Relaxed crystal structures

SrTa2O6 (P-31m), relaxed in r2SCAN+rVV10:
{"group": "P-31m", "cell": {"a": 5.306, "c": 5.246}, "sites": [["Sr", "1a", 0, 0, 0], ["Ta", "2d", "1/3", "2/3", 0.5], ["O", "6k", 0.3817, 0, 0.291]]}

Rb6O2Te (P-31m), relaxed in r2SCAN+rVV10:
{"group": "P-31m", "cell": {"a": 7.21, "c": 7.511}, "sites": [["Te", "1a", 0, 0, 0], ["O", "2d", "1/3", "2/3", 0.5], ["Rb", "6k", 0.4185, 0, 0.2842]]}

Cs6O2Te (P-31m), relaxed in r2SCAN+rVV10:
{"group": "P-31m", "cell": {"a": 7.496, "c": 7.6}, "sites": [["Te", "1a", 0, 0, 0], ["O", "2d", "1/3", "2/3", 0.5], ["Cs", "6k", 0.4455, 0, 0.2665]]}

Cs2O (P-31m), relaxed in r2SCAN+rVV10:
{"group": "P-31m", "cell": {"a": 7.251, "c": 6.32}, "sites": [["O", "1a", 0, 0, 0], ["O", "2d", "1/3", "2/3", 0.5], ["Cs", "6k", 0.3475, 0, 0.2493]]}

Rb6OTe2 (P-31m), relaxed in r2SCAN+rVV10:
{"group": "P-31m", "cell": {"a": 8.779, "c": 5.751}, "sites": [["O", "1a", 0, 0, 0], ["Te", "2d", "1/3", "2/3", 0.5], ["Rb", "6k", 0.2954, 0, 0.2067]]}

Rb6OTe2 (P-3m1), relaxed in r2SCAN+rVV10:
{"group": "P-3m1", "cell": {"a": 7.794, "c": 6.181}, "sites": [["Rb", "6i", 0.1718, 0.8282, 0.2268], ["O", "1a", 0, 0, 0], ["Te", "2d", "1/3", "2/3", 0.7383]]}

Cs6PtO2 (P-31m), relaxed in r2SCAN+rVV10:
{"group": "P-31m", "cell": {"a": 7.362, "c": 7.169}, "sites": [["Pt", "1a", 0, 0, 0], ["O", "2d", "1/3", "2/3", 0.5], ["Cs", "6k", 0.394, 0, 0.2629]]}
